Relaxed point defects in Sn13O10F6 (C2/c)

Each is one defect in a periodic cell, named by the atoms that it adds and removes. Nearby atoms may have rearranged, and its site needn't be the most stable one. Unless it was free, the lattice is the bulk crystal's, which may come from another functional.

Sn in place of one O atom (F36O59Sn79, charge +4), relaxed in r2SCAN:
174
Lattice="7.4337 -11.1562 -0.0664 7.4337 11.1562 -0.0664 -1.5916 0 22.1644" pbc="T T T"
Sn 7.86 -9.298 0.133
O 12.342 -1.308 0.193
Sn 7.908 -2.178 0.315
O 4.817 -5.148 0.509
Sn 2.407 -2.102 0.526
O 4.864 2.478 0.523
Sn 7.967 5.33 0.48
Sn 11.372 -3.055 1.048
O 14.427 0.091 0.959
O 7.149 -4.094 1.271
F 9.816 -0.141 1.286
O 7.233 3.374 1.268
Sn 11.334 4.234 1.311
F 2.602 3.984 1.498
Sn 4.2 0.763 1.645
F 9.64 7.32 1.622
Sn 12.343 0.31 1.682
O 1.798 1.347 1.852
O 9.23 -2.668 2.047
Sn 5.22 -3.665 2.128
Sn 5.197 4.056 2.06
O 9.24 4.735 2.271
F 6.654 8.487 2.566
Sn 0.971 -0.502 2.7
F 6.561 -6.805 2.766
O 11.609 -1.454 2.83
F 6.184 0.887 2.804
Sn 8.593 -4.558 2.91
Sn 8.48 2.788 2.934
O 4.09 2.406 3.14
O 4.204 -5.393 3.155
Sn 9.541 -0.964 3.245
Sn 1.99 3.005 3.23
O 14.079 -0.221 3.714
Sn 9.626 6.194 3.724
O 6.606 -4.201 3.878
O 6.667 3.376 3.94
Sn 13.09 -2.067 4.201
Sn 5.71 -6.067 4.494
F 1.662 0.511 4.488
F 8.943 -3.248 4.74
Sn 5.405 1.809 4.7
F 9.081 4.253 4.926
Sn 6.893 -9.972 5.385
Sn 6.806 -2.7 5.444
Sn 6.83 4.806 5.536
F 4.801 3.863 5.695
F 4.855 -3.586 5.945
F 12.368 0.452 5.853
Sn 0.995 -2.028 6.403
Sn 8.387 -5.867 6.497
Sn 8.308 1.553 6.554
O -0.093 -0.267 6.934
O 7.273 -4.101 6.967
O 7.183 3.326 6.981
Sn 11.748 2.807 7.536
Sn 4.423 -0.872 7.591
Sn 4.37 6.562 7.592
F 7.365 8.271 7.849
O 9.736 -5.148 7.943
O 2.329 -1.4 7.915
Sn 12.929 -0.825 7.931
O 9.681 2.265 7.977
F 7.356 -6.671 8.061
Sn 5.454 -4.611 8.096
F 7.243 0.82 8.148
Sn 5.472 2.809 8.244
O 4.728 -2.613 8.722
O 12.153 1.11 8.696
O 4.763 4.847 8.736
Sn 8.832 -3.438 8.992
Sn 1.412 0.314 8.963
Sn 8.884 3.969 9.094
F 11.562 -3.718 9.386
F 11.46 3.666 9.427
F 4.14 -0.052 9.482
O 6.848 10.872 9.609
O 6.81 -3.997 9.71
Sn 2.666 -3.001 9.667
Sn 10.134 0.671 9.8
O 6.818 3.418 9.775
Sn 2.664 4.426 9.785
Sn 6.112 -9.462 10.517
Sn 6.085 -2.043 10.546
Sn 6.091 5.43 10.549
O 9.184 -4.902 10.608
O 1.788 -1.159 10.577
O 9.188 2.489 10.675
O 4.062 -2.505 11.353
O 11.576 1.278 11.364
O 4.098 4.978 11.384
Sn 7.242 9.514 11.357
Sn 7.179 -5.35 11.46
Sn 7.197 2.069 11.543
O 6.532 -10.868 12.233
Sn 10.595 -4.363 12.226
Sn 3.203 -0.642 12.176
O 6.444 -3.375 12.318
Sn 10.626 3.082 12.264
O 6.457 4.096 12.335
F 9.142 0.125 12.532
F 1.765 3.791 12.505
F 1.864 -3.71 12.644
Sn 4.333 -3.992 12.912
Sn 11.949 -0.209 12.964
Sn 4.424 3.477 12.955
O 1.218 -1.096 13.229
O 8.558 -4.797 13.27
O 8.517 2.676 13.339
F 5.945 -8.162 13.839
Sn 7.809 -2.758 13.841
Sn 0.448 0.859 13.927
Sn 7.77 4.677 13.912
F 6.073 -0.838 14.024
O 10.977 1.523 13.994
F 5.941 6.624 14.03
O 3.644 -2.331 14.12
O 3.549 5.139 14.066
Sn 8.9 -6.563 14.336
Sn 8.934 0.931 14.427
Sn 1.537 -2.746 14.491
O 13.394 0.427 14.843
O 6.018 4.065 15.107
O 6.218 -3.325 15.21
Sn 4.944 -8.915 15.454
Sn 4.984 -1.633 15.574
Sn 4.862 5.813 15.565
F 0.869 -0.374 15.94
Sn 6.237 10.125 16.424
F 8.636 -3.721 16.481
F 8.385 3.644 16.487
Sn 6.48 2.647 16.593
Sn 6.67 -4.772 16.66
F 11.674 -0.199 17.063
F 3.92 2.859 17.224
Sn 7.643 -8.846 17.392
F 4.545 -4.292 17.425
Sn 7.97 -1.697 17.549
Sn 7.603 5.789 17.645
O -0.788 0.441 18.039
O 6.399 4.08 18.15
O 6.82 -3.352 18.314
Sn 3.682 1.18 18.447
Sn 11.37 -2.894 18.719
Sn 3.604 -6.635 18.797
O 1.6 1.526 18.847
F 6.626 -8.054 18.969
Sn 12.247 0.838 19.036
O 9.349 -2.26 19.092
Sn 4.811 -3.017 19.231
O 8.941 5.119 19.154
Sn 4.747 4.695 19.34
F 6.47 6.439 19.344
F 7.142 -0.868 19.444
Sn 0.644 -0.298 19.613
O 12.013 -1.158 19.729
O 3.87 -4.916 20.035
Sn 8.119 -4.038 20.046
O 3.873 2.578 20.02
Sn 8.045 3.379 20.174
F 10.667 3.643 20.607
Sn 9.085 -0.681 20.658
O -0.936 0.433 20.8
F 3.95 7.66 20.814
O 6.113 -3.713 20.852
Sn 1.947 2.906 20.922
O 6.001 3.952 20.883
Sn 1.93 -4.628 20.973
F 1.775 0.782 21.354
O 8.335 -2.452 21.595
Sn 5.305 9.566 21.708
Sn 5.274 -5.552 21.809
Sn 5.266 2.033 21.756
O 8.355 4.811 21.795

Sn in place of one O atom (F36O59Sn79, charge -2), relaxed in r2SCAN:
174
Lattice="7.4337 -11.1562 -0.0664 7.4337 11.1562 -0.0664 -1.5916 0 22.1644" pbc="T T T"
Sn 8.024 -9.378 0.135
O 5.018 2.493 0.238
Sn 8.038 5.416 0.241
Sn 7.974 -1.915 0.309
O 4.889 -4.811 0.412
O 12.301 -1.092 0.397
F 2.717 3.751 0.925
Sn 3.938 0.757 1.124
O 14.63 -0.046 1.173
O 7.364 3.474 1.152
Sn 11.417 4.543 1.225
O 7.217 -3.793 1.254
F 9.736 0.212 1.313
F 2.522 -3.554 1.525
Sn 11.378 -2.752 1.491
Sn 12.636 0.593 1.861
O 1.913 1.345 1.907
Sn 5.337 3.999 1.851
Sn 5.177 -3.293 1.998
O 9.335 4.988 2.103
O 9.217 -2.308 2.223
F 6.63 -6.329 2.773
F 6.675 0.844 2.751
O 4.266 2.333 2.85
Sn 8.568 -4.285 2.919
Sn 8.622 3.036 2.874
O 11.551 -0.997 2.993
Sn 2.225 3.113 3.048
O 4.242 -4.99 3.076
Sn 1.034 -0.401 3.063
F 6.519 8.764 3.134
Sn 9.463 -0.483 3.255
Sn 9.592 6.693 3.308
O 13.947 0.231 3.719
O 6.671 3.381 3.776
O 6.708 -3.863 3.972
F 1.535 1.453 4.427
Sn 5.577 1.618 4.351
Sn 5.66 -5.683 4.48
Sn 12.893 -1.44 4.614
F 8.895 4.404 4.786
F 9.055 -3.165 5.002
Sn 6.674 -9.339 5.27
Sn 6.728 4.862 5.345
Sn 7.03 -2.505 5.589
F 12.108 0.845 5.61
F 4.816 3.772 5.723
F 4.962 -3.395 6.097
Sn 8.52 -5.735 6.419
Sn 8.374 1.75 6.384
Sn 8.129 8.094 6.68
O 7.224 3.479 6.881
Sn 0.499 -0.143 6.984
O 7.385 -4.024 7.06
Sn 3.87 -1.44 7.453
Sn 11.871 2.79 7.602
Sn 4.568 6.805 7.678
O 9.752 2.388 7.82
O 9.851 -5.077 7.916
F 7.559 -6.66 7.975
O 2.336 -2.759 7.991
F 7.366 0.953 7.984
Sn 5.502 2.902 8.048
Sn 5.524 -4.638 8.117
Sn 12.863 -0.875 8.179
F 6.876 7.681 8.38
O 4.884 4.951 8.671
O 12.019 1.095 8.804
O 4.792 -2.763 8.867
Sn 8.831 -3.451 8.981
Sn 8.942 4.015 9.005
F 3.531 -0.354 9.319
F 11.425 3.731 9.446
F 11.636 -3.795 9.592
Sn 2.788 4.459 9.596
O 6.884 -4.078 9.742
Sn 1.395 0.324 9.684
Sn 10.065 0.606 9.693
O 6.858 3.433 9.671
Sn 2.602 -3.475 9.981
O 6.515 10.683 10.066
Sn 6.18 5.384 10.547
O 9.246 -4.994 10.56
Sn 5.997 -2.121 10.578
O 9.204 2.493 10.564
O 1.572 -1.661 10.713
Sn 5.998 -9.668 10.806
O 4.158 4.915 11.341
Sn 7.249 -5.461 11.422
O 11.372 1.019 11.445
Sn 7.186 2.032 11.358
O 4.072 -2.607 11.515
Sn 7.03 9.237 11.606
Sn 10.653 -4.434 12.134
O 6.457 -3.551 12.312
Sn 3.003 -0.861 12.313
Sn 10.561 2.902 12.271
O 6.507 3.956 12.283
O 13.712 0.197 12.49
F 9.088 -0.123 12.574
F 1.839 3.683 12.622
F 1.641 -3.825 12.782
Sn 4.437 3.421 12.922
Sn 4.461 -4.065 13.115
Sn 11.713 -0.425 13.064
O 8.592 -4.895 13.201
O 8.538 2.48 13.189
O 0.985 -1.247 13.384
Sn 7.815 -2.97 13.925
F 5.853 -0.836 13.923
Sn 7.854 4.479 13.916
O 3.612 5.123 14.035
F 6.056 6.597 13.981
F 5.821 -8.369 14.098
Sn 0.278 0.732 14.107
O 10.873 1.271 14.136
O 3.469 -2.334 14.158
Sn 8.98 -6.566 14.408
Sn 8.767 0.796 14.425
Sn 1.43 -2.902 14.626
O 5.912 -3.434 14.987
O 6.035 4.021 15
O 13.363 0.235 15.162
Sn 4.891 -1.627 15.542
Sn 4.955 5.781 15.516
Sn 12.218 1.972 15.596
F 8.315 -4.173 15.92
F 8.389 3.169 15.932
F 0.921 -0.482 16.164
Sn 6.227 -4.929 16.503
Sn 6.302 2.56 16.514
Sn 6.335 9.938 16.682
F 4.259 3.387 17.012
F 4.181 -4.345 17.158
F 11.663 -0.581 17.288
Sn 7.759 5.752 17.516
Sn 7.75 -1.81 17.569
Sn 0.228 2.07 17.614
O 6.567 -3.505 18.014
O 6.666 3.996 18.044
O -0.808 0.282 18.239
Sn 3.737 0.839 18.606
Sn 3.785 -6.594 18.8
Sn 11.154 -2.943 18.802
O 1.684 1.353 18.904
O 9.129 5.099 18.973
Sn 4.82 -2.925 19.146
O 9.051 -2.46 19.09
F 6.647 -0.972 19.101
Sn 12.172 0.711 19.146
Sn 4.808 4.48 19.088
F 6.784 6.603 19.107
F 6.767 -8.31 19.232
O 4.183 2.529 19.753
O 4.041 -4.862 19.962
O 11.42 -1.209 19.965
Sn 0.734 -0.275 20.059
Sn 8.209 3.443 20.094
Sn 8.239 -4.032 20.355
F 3.472 -0.001 20.493
F 10.816 3.735 20.626
F 10.755 -3.796 20.68
O 6.166 3.993 20.743
Sn 1.986 -4.374 20.827
O 6.132 -3.413 20.805
Sn 1.988 3.116 20.846
Sn 9.385 -0.689 20.87
O -1.303 0.175 20.88
O 1.045 1.314 21.536
Sn 5.416 2.015 21.597
O 8.484 4.991 21.643
Sn 5.342 -5.288 21.806
O 8.452 -2.444 21.809
Sn 5.319 9.544 21.891

Sn in place of one O atom (F36O59Sn79, charge -4), loosely relaxed in r2SCAN:
174
Lattice="7.4337 -11.1562 -0.0664 7.4337 11.1562 -0.0664 -1.5916 0 22.1644" pbc="T T T"
Sn 8.023 -2.053 0.312
O 12.389 -1.242 0.27
O 4.957 2.5 0.313
Sn 8.1 -9.468 0.399
Sn 8.044 5.368 0.396
O 4.964 -5.007 0.501
O 7.336 3.452 1.237
O 7.316 10.904 1.224
O 7.31 -3.931 1.293
Sn 11.403 -2.92 1.309
F 9.946 0.09 1.251
Sn 4.009 0.726 1.323
Sn 11.426 4.416 1.407
F 2.541 -3.698 1.598
F 2.782 3.784 1.553
Sn 12.711 0.382 1.784
Sn 5.101 4.076 1.83
Sn 5.288 -3.428 2.076
O 9.339 -2.425 2.117
O 1.975 1.172 2.244
O 9.324 4.932 2.24
F 6.717 0.916 2.83
F 6.709 -6.466 2.933
O 11.69 -1.227 2.891
Sn 1.066 -0.844 3.031
O 4.435 2.418 2.955
Sn 8.578 2.981 2.951
F 6.758 8.618 3.017
O 4.297 -5.133 3.137
Sn 8.635 -4.332 3.086
Sn 9.615 -0.627 3.209
Sn 9.693 6.626 3.446
Sn 2.38 2.716 3.612
O 14.037 0.009 3.744
O 6.647 -3.907 3.907
O 6.795 3.52 3.973
Sn 12.989 -1.736 4.55
Sn 5.665 1.67 4.493
Sn 5.751 -5.737 4.616
Sn 5.899 -9.299 4.797
F 8.9 -2.838 4.793
F 3.276 1.157 4.807
F 9.142 4.36 4.977
Sn 6.72 -2.303 5.364
F 12.043 0.343 5.528
Sn 7.059 4.907 5.517
F 4.735 -3.222 5.737
F 4.961 4.116 5.982
Sn 8.428 -6.333 6.305
Sn 0.745 -0.542 6.399
Sn 8.407 1.589 6.424
O 7.028 -3.513 7.006
O 7.356 3.385 7.012
Sn 7.666 -8.994 7.249
Sn 11.933 2.749 7.548
Sn 4.194 -0.611 7.606
Sn 4.364 6.598 7.639
O 9.797 -5.276 7.712
Sn 5.266 -4.277 7.921
F 7.283 0.696 7.888
O 9.7 2.191 7.977
Sn 5.428 2.891 7.962
F 7.337 -5.915 8.101
Sn 13.226 -1.065 8.089
O 2.097 -1.001 8.175
Sn 8.515 -3.491 8.573
O 4.647 -2.34 8.667
O 4.75 4.821 8.719
O 12.068 1.045 8.771
F 7.352 8.422 8.852
Sn 8.791 3.903 8.951
Sn 2.092 -2.896 9.312
F 11.624 3.704 9.357
F 4.09 0.232 9.533
Sn 2.552 4.414 9.499
F 11.469 -3.927 9.579
Sn 1.518 0.566 9.64
Sn 10.095 0.583 9.591
O 6.616 -3.886 9.682
O 6.754 3.346 9.673
O 6.856 10.933 9.837
O 9.029 -4.999 10.385
Sn 5.876 -2.015 10.544
Sn 5.969 -9.487 10.563
O 9.115 2.439 10.581
Sn 6.028 5.287 10.562
O 1.612 -1.446 10.804
Sn 7.06 -5.385 11.24
O 3.959 4.909 11.318
O 4.008 -2.624 11.429
O 11.376 1.118 11.374
Sn 7.11 1.944 11.369
Sn 7.016 9.426 11.474
Sn 10.459 -4.36 11.829
Sn 10.462 2.928 12.211
O 6.367 -3.553 12.321
O 13.759 0.248 12.32
O 6.331 3.864 12.272
Sn 3.047 -0.932 12.361
F 1.709 3.603 12.469
F 9.135 -0.134 12.602
F 8.962 7.295 12.559
Sn 4.122 3.287 12.727
Sn 4.304 -4.144 12.847
Sn 11.72 -0.354 12.912
O 8.538 -4.934 13.087
O 8.464 2.452 13.218
O 0.949 -1.271 13.418
Sn 7.713 -3.039 13.892
Sn 7.659 4.45 13.858
F 5.863 -8.348 14.02
F 5.781 -1.016 14.034
Sn 0.293 0.762 13.976
F 5.852 6.281 13.96
O 3.401 -2.549 14.116
O 10.898 1.297 14.092
O 3.459 4.718 14.158
Sn 8.77 -6.634 14.273
Sn 8.812 0.798 14.45
Sn 1.312 -3.025 14.498
O 5.943 -3.592 15.095
O 13.445 0.278 15.074
O 6.069 3.825 15.127
Sn 12.269 1.988 15.527
Sn 4.774 -1.896 15.584
Sn 4.788 5.458 15.558
F 8.354 -4.321 16.01
F 8.472 3.052 16.131
F 0.966 -0.336 16.315
Sn 6.343 -5.008 16.609
Sn 6.436 2.429 16.645
Sn 6.387 9.986 16.62
F 11.712 -0.504 17.126
F 4.308 3.207 17.173
F 4.234 -4.331 17.292
Sn 7.677 -1.766 17.563
Sn 0.296 1.988 17.615
Sn 7.795 5.647 17.583
O 6.637 -3.536 18.139
O -0.806 0.265 18.248
O 6.691 3.919 18.156
Sn 11.162 -2.901 18.635
Sn 3.737 0.763 18.737
Sn 3.751 -6.693 18.855
O 9.08 -2.39 19.004
Sn 12.206 0.765 19.12
O 1.659 1.341 19.093
O 9.107 5.025 19.119
F 6.736 6.547 19.093
F 6.708 -8.335 19.152
Sn 4.781 -3.065 19.212
F 6.686 -0.938 19.163
Sn 4.813 4.433 19.154
O 11.501 -1.202 19.827
O 4.067 2.492 19.879
O 4.065 -4.982 20.039
Sn 8.195 -4.062 20.155
Sn 0.687 -0.314 20.192
Sn 8.172 3.369 20.219
F 10.864 -3.773 20.507
F 3.413 -0.074 20.612
F 10.859 3.602 20.662
O 6.106 -10.894 20.835
O 6.159 -3.556 20.844
Sn 9.413 -0.737 20.793
Sn 2.006 2.961 20.81
O 6.128 3.941 20.827
Sn 2.017 -4.502 20.993
O 8.484 -2.51 21.687
Sn 5.378 9.471 21.72
O 1.049 1.201 21.759
Sn 5.398 2.024 21.776
O 8.483 4.883 21.785
Sn 5.407 -5.437 21.886

Sn in place of one O atom (F36O59Sn79, charge +3, atomic moments summing to 0.7 μB), loosely relaxed in r2SCAN:
174
Lattice="7.4337 -11.1562 -0.0664 7.4337 11.1562 -0.0664 -1.5916 0 22.1644" pbc="T T T"
Sn 8.124 -2.312 0.237
O 12.404 -1.382 0.203
O 4.788 -4.95 0.379
Sn 7.915 -9.491 0.499
O 4.795 2.664 0.646
Sn 7.849 5.658 0.565
Sn 11.483 -3.162 1.061
O 7.209 -4.093 1.173
F 9.866 -0.241 1.239
Sn 11.217 4.476 1.235
O 7.257 10.784 1.205
O 7.16 3.647 1.281
Sn 3.953 0.727 1.377
F 9.773 -7.456 1.598
F 2.415 -3.684 1.591
Sn 12.689 0.123 1.868
Sn 5.244 -3.467 2
O 9.304 -2.741 2.005
Sn 5.164 4.089 2.324
O 9.188 4.967 2.285
O 1.633 1.185 2.375
F 6.56 -6.672 2.784
O 11.699 -1.632 2.819
F 6.447 0.886 2.753
Sn 8.565 -4.633 2.89
Sn 8.543 2.96 2.895
F 6.68 8.057 2.895
O 4.223 -5.153 3.019
Sn 1.15 -0.819 3.013
Sn 9.646 -0.997 3.175
O 4.139 2.363 3.254
Sn 9.639 6.665 3.443
Sn 2.068 2.844 3.579
O 14.049 -0.443 3.804
O 6.662 -4.111 3.858
O 6.649 3.362 3.941
Sn 5.602 -5.9 4.432
Sn 13.035 -2.262 4.356
Sn 5.593 1.549 4.514
F 9.017 -3.314 4.758
F 9.009 3.964 4.947
F 1.513 0.338 5.031
Sn 6.841 -10.125 5.433
Sn 6.938 -2.658 5.424
Sn 6.993 4.77 5.548
F 4.916 -3.454 5.917
F 12.281 0.224 5.895
F 4.94 4.026 5.997
Sn 8.278 8.978 6.45
Sn 8.288 -5.929 6.453
Sn 8.325 1.484 6.48
O 7.277 -4.103 6.97
O 7.267 3.278 7.039
O -0.217 -0.388 7.062
Sn 4.315 -0.877 7.536
Sn 11.706 2.819 7.508
Sn 4.307 6.489 7.565
O 9.675 -5.247 7.89
O 2.251 -1.476 7.924
F 7.265 -6.715 8.033
Sn 5.372 -4.572 8.01
Sn 12.779 -0.878 7.98
F 7.261 0.681 8.033
O 9.662 2.197 7.957
Sn 5.374 2.803 8.063
F 7.314 8.201 8.081
O 4.689 -2.603 8.678
O 12.101 1.098 8.655
O 4.667 4.775 8.733
Sn 8.728 -3.495 8.878
Sn 1.264 0.254 8.906
Sn 8.697 3.924 8.944
F 11.481 -3.846 9.403
F 4.072 -0.074 9.447
F 11.475 3.64 9.411
O 6.728 -4.022 9.661
Sn 2.599 -3.029 9.669
Sn 10.04 0.675 9.703
O 6.705 3.351 9.72
Sn 2.582 4.368 9.72
O 6.73 10.86 9.663
Sn 6.026 -9.453 10.465
O 9.097 -4.961 10.53
Sn 6.034 -2.039 10.47
Sn 5.999 5.36 10.503
O 1.686 -1.208 10.56
O 9.102 2.49 10.607
O 4.029 -2.476 11.316
O 11.48 1.268 11.302
Sn 7.11 -5.379 11.4
O 4.002 4.929 11.36
Sn 7.143 9.514 11.373
Sn 7.132 2.042 11.485
Sn 10.516 -4.378 12.1
Sn 3.131 -0.621 12.103
Sn 10.557 3.104 12.149
O 6.431 -10.803 12.229
O 6.393 -3.386 12.26
O 6.375 4.025 12.299
F 1.752 -3.626 12.533
F 9.202 0.09 12.589
F 1.724 3.768 12.579
Sn 4.326 -3.951 12.888
Sn 11.827 -0.193 12.889
Sn 4.302 3.45 12.925
O 8.503 -4.809 13.192
O 1.126 -1.035 13.221
O 8.536 2.688 13.293
F 6.037 -8.217 13.844
Sn 7.745 -2.786 13.806
Sn 0.364 0.967 13.79
Sn 7.721 4.704 13.8
F 5.911 6.595 13.856
O 3.561 -2.273 14.044
F 6.006 -0.823 13.957
O 11.034 1.514 14.004
O 3.52 5.121 14.072
Sn 8.862 -6.485 14.379
Sn 1.471 -2.729 14.399
Sn 8.966 0.997 14.441
O 6.104 -10.717 15.003
O 6.056 -3.328 15.087
O 6.079 4.13 15.128
Sn 5.011 -8.935 15.479
Sn 4.897 -1.588 15.506
Sn 4.883 5.865 15.473
F 8.448 -4.087 16.202
F 1.083 -0.144 16.215
Sn 6.433 -4.791 16.547
Sn 6.362 10.092 16.462
F 8.466 4.043 16.572
Sn 6.617 2.797 16.679
F 11.804 -0.287 17.049
Sn 0.655 1.786 17.238
F 4.268 -4 17.315
Sn 7.909 -1.702 17.349
F 4.315 2.739 17.279
Sn 7.562 6.013 17.568
O 6.7 -3.326 18.137
O -0.665 0.328 18.128
O 6.425 4.299 18.17
Sn 11.236 -2.744 18.5
Sn 3.391 1.374 18.584
Sn 3.394 -6.456 18.696
O 9.173 -2.289 18.927
F 7.03 -0.518 18.857
Sn 12.297 0.828 19.039
O 8.83 5.389 19.137
Sn 4.821 -3.047 19.182
Sn 4.635 5.012 19.165
F 6.199 6.662 19.208
F 0.437 2.24 19.499
O 11.546 -1.076 19.745
O 3.884 -4.801 19.94
Sn 8.215 -4.074 19.883
O 3.422 2.755 20.13
Sn 0.687 0.097 20.179
Sn 7.863 3.696 20.174
Sn 5.238 -0.203 20.389
F 3.592 7.421 20.408
F 10.442 3.769 20.463
O 6.191 -3.734 20.761
Sn 9.447 -0.741 20.75
O -1.263 0.247 20.873
O 5.686 4.325 20.861
Sn 1.817 -4.26 20.99
Sn 1.677 3.382 21.375
O 8.481 -2.603 21.536
F 3.394 -0.177 21.524
Sn 5.424 9.437 21.637
Sn 5.196 -5.532 21.715
Sn 5.032 2.494 21.74
O 8.177 5.15 21.767
O 0.968 1.403 21.928

Sn in place of one O atom (F36O59Sn79, charge +1, atomic moments summing to 0.5 μB), loosely relaxed in r2SCAN:
174
Lattice="7.4337 -11.1562 -0.0664 7.4337 11.1562 -0.0664 -1.5916 0 22.1644" pbc="T T T"
O 12.349 -1.344 0.193
O 4.807 -4.982 0.3
Sn 8.035 -2.241 0.332
Sn 7.953 -9.522 0.416
Sn 7.849 5.618 0.517
O 4.799 2.645 0.602
Sn 11.439 -3.164 0.998
Sn 11.226 4.428 1.134
O 7.246 -4.234 1.197
Sn 4.002 0.705 1.239
O 7.183 3.605 1.216
O 7.231 10.762 1.195
F 9.907 -0.257 1.343
F 2.463 -3.736 1.568
F 2.356 3.709 1.715
Sn 12.677 0.105 1.862
Sn 5.302 -3.549 1.971
O 9.359 -2.814 2.062
O 9.214 4.914 2.247
O 1.632 1.16 2.327
Sn 5.137 4.06 2.258
F 6.464 0.895 2.725
F 6.631 -6.815 2.844
O 11.76 -1.678 2.825
Sn 8.534 2.91 2.838
Sn 8.608 -4.721 2.872
F 6.774 7.985 2.931
O 4.283 -5.248 2.953
Sn 1.169 -0.839 2.956
Sn 9.703 -1.095 3.243
O 4.161 2.375 3.258
Sn 9.7 6.596 3.404
Sn 2.073 2.786 3.571
O 14.091 -0.486 3.825
O 6.7 -4.194 3.873
O 6.678 3.364 3.917
Sn 5.628 -5.978 4.419
Sn 5.662 8.841 4.413
Sn 5.615 1.557 4.488
F 9.052 -3.413 4.834
F 1.561 0.273 5.034
F 9.047 3.906 4.96
Sn 6.896 -10.168 5.436
Sn 6.992 -2.733 5.421
Sn 7.06 4.743 5.54
F 4.947 -3.479 5.952
F 12.323 0.234 5.97
F 4.99 4.043 6.03
Sn 8.303 -6 6.496
Sn 8.367 1.469 6.515
Sn 8.32 8.961 6.469
O 7.3 -4.165 6.988
O -0.172 -0.41 7.087
O 7.306 3.26 7.05
Sn 4.353 -0.908 7.538
Sn 11.724 2.774 7.565
Sn 4.333 6.43 7.572
O 9.706 -5.307 7.904
O 2.288 -1.487 7.944
Sn 5.397 -4.596 8.026
Sn 12.819 -0.888 8.017
F 7.266 0.649 8.034
O 9.68 2.166 8.031
F 7.296 -6.751 8.108
Sn 5.423 2.788 8.084
F 7.357 8.196 8.109
O 4.717 -2.624 8.7
O 12.116 1.074 8.734
O 4.706 4.748 8.777
Sn 8.772 -3.55 8.897
Sn 1.307 0.248 8.928
Sn 8.743 3.9 9.009
F 11.495 -3.862 9.389
F 4.11 -0.073 9.431
F 11.501 3.636 9.446
O 6.759 -4.038 9.671
Sn 2.627 -3.032 9.697
O 6.749 3.328 9.748
O 6.774 10.87 9.692
Sn 10.088 0.665 9.824
Sn 2.633 4.324 9.8
Sn 6.062 -9.459 10.542
O 9.113 -5.017 10.546
Sn 6.062 -2.057 10.484
Sn 6.029 5.355 10.544
O 1.716 -1.208 10.582
O 9.14 2.488 10.692
O 4.047 -2.473 11.336
Sn 7.112 -5.417 11.404
O 11.529 1.283 11.396
O 4.046 4.935 11.415
Sn 7.168 9.522 11.403
Sn 7.164 2.052 11.554
Sn 10.511 -4.398 12.157
Sn 3.148 -0.635 12.151
O 6.48 -10.81 12.283
O 6.389 -3.401 12.252
Sn 10.597 3.106 12.253
O 6.423 4.035 12.328
F 1.755 -3.633 12.532
F 1.685 3.761 12.588
F 9.172 0.152 12.69
Sn 4.349 -3.959 12.912
Sn 11.928 -0.161 13.053
Sn 4.394 3.498 13.068
O 8.443 -4.837 13.186
O 1.148 -1.054 13.241
O 8.535 2.727 13.38
Sn 7.742 -2.816 13.81
F 6.042 -8.125 13.926
F 5.986 -0.868 13.904
Sn 0.434 0.929 13.914
Sn 7.732 4.697 13.929
F 5.821 6.723 13.859
O 3.548 -2.279 14.053
O 11.045 1.592 14.064
O 3.445 5.226 14.054
Sn 8.814 -6.508 14.39
Sn 1.467 -2.76 14.414
Sn 8.998 1.055 14.544
O 13.482 0.45 14.922
O 6.024 -3.357 15.047
O 5.875 4.185 15.029
Sn 4.901 -1.592 15.498
Sn 4.798 5.983 15.466
Sn 5.059 -8.875 15.571
F 8.389 -4.205 16.137
F 1.003 -0.211 16.065
F 8.236 3.887 16.307
Sn 6.412 10.157 16.532
Sn 6.35 -4.783 16.563
Sn 6.276 2.79 16.62
F 11.852 -0.166 17.096
F 4.216 -3.922 17.185
Sn 7.903 -1.673 17.268
F 4.134 3.182 17.258
Sn 0.585 2.013 17.422
Sn 7.435 6.034 17.544
O 6.637 -3.248 18.099
O 6.351 4.294 18.141
O -0.584 0.364 18.212
F 6.989 -0.216 18.442
Sn 11.167 -2.684 18.526
Sn 3.327 -6.447 18.596
Sn 3.202 1.328 18.603
O 9.076 -2.18 18.948
Sn 4.723 -3.001 19.128
Sn 12.378 0.895 19.107
Sn 4.462 4.894 19.095
O 8.756 5.368 19.054
F 6.209 6.76 19.114
F 7.713 -8.337 19.328
O 3.829 -4.81 19.827
O 11.508 -1.009 19.761
Sn 8.097 -3.972 19.897
O 3.364 2.909 20.053
Sn 7.771 3.685 20.075
Sn 0.833 -0.163 20.211
Sn 5.328 -0.1 20.196
F 10.426 3.759 20.35
F 10.909 -3.657 20.35
O 6.062 -3.637 20.756
Sn 9.391 -0.687 20.767
O 5.653 4.336 20.79
Sn 1.804 -4.288 20.937
O -1.217 0.225 20.876
Sn 1.61 3.433 21.26
F 3.486 -0.14 21.53
Sn 5.215 -5.512 21.618
O 8.4 -2.544 21.558
Sn 4.994 2.502 21.649
Sn 5.411 9.447 21.606
O 8.167 5.107 21.711
O 1.01 1.406 21.796
